Ti4Co (I4/m)

The starting structure is a guess, made by putting other elements into a known structure and scaling its cell.

How was it computed?
The geometry is from r2SCAN (our DFT code, 500 eV cutoff) under symmetry constraints. Single-point runs followed with the hybrid HSE06 (our DFT code). Values from PBEsol (our DFT code) and the machine-learned potential MACE-MPA-0 follow a separate relaxation.

Computing times, on virtual CPUs of a shared AMD EPYC server
Method | k-points | One run
r2SCAN (our DFT code) | 13×13×13 | 78 s on 1 CPU
r2SCAN (VASP) | 13×13×13 | not given
PBEsol (our DFT code) | 13×13×13 | 47 s on 1 CPU
r2SCAN (our DFT code, second run) | 13×13×13 | 52 s on 1 CPU
HISS (our DFT code) | 12×12×12 | 48 s on 16 CPUs
HSE06 (our DFT code) | 12×12×12 | 47 s on 16 CPUs
MACE-MPA-0 | n/a | under 1 s on 1 CPU
PBEsol+DMFT (w2dynamics) | 12×12×12 | not given
One run is the wall time to compute the 5-atom cell from scratch, at fixed geometry with those k-points, plus any analysis of its bands, orbitals and charges, which differs between methods. DMFT's k-points and times are for primitive cells, which can have fewer atoms, and one run covers its bands and all the iterations of its loop.

The properties listed below are for a state with no moment on Co. HSE06 tends to make a metal's bands too wide and its moments too large, so a GGA is often nearer to measurement. The density of states is a broadened average over interpolated bands, and can be 20% or more from the value at the Fermi level itself.

Where are the atoms?
The crystal is tetragonal, I4/m (No. 87), with a = 7.082 Å, c = 3.050 Å. Its sites are Ti 8h (0.412, 0.221, 0); Co 2a (0, 0, 0).

What is known of its stability?
At 0 K, PBEsol finds no imaginary vibration at the zone centre.

What does the calculation predict?
Property | r2SCAN | HSE06 | PBEsol | MACE-MPA-0
Formation energy (eV/atom) | −0.113 | n/a | −0.172 | −0.175
Volume per atom (Å³) | 15.30 | n/a | 14.84 | 15.27
Bulk modulus (GPa) | n/a | n/a | 138 | 122
Density of states at E_F (states/eV per atom) | 1.20 | 0.81 | 1.30 | n/a
Shear modulus (GPa) | n/a | n/a | 52 | 29
Debye temperature from elasticity (K) | n/a | n/a | 413 | 311
Highest phonon at Γ (cm⁻¹) | n/a | n/a | 290 | 203

It has no band gap in r2SCAN, and the states at the Fermi level are mainly Ti d. It has none in HISS or HSE06 either. Dynamical mean-field theory (PBEsol+DMFT in w2dynamics; U = 7.3 eV and J = 0.88 eV on Co d; U = 3.7 eV and J = 0.57 eV on Ti d) describes the paramagnet at 600 K. Such results depend on U and J. The paramagnet is a Fermi liquid. It has a mass enhancement of 1.2 and no large unscreened d moment.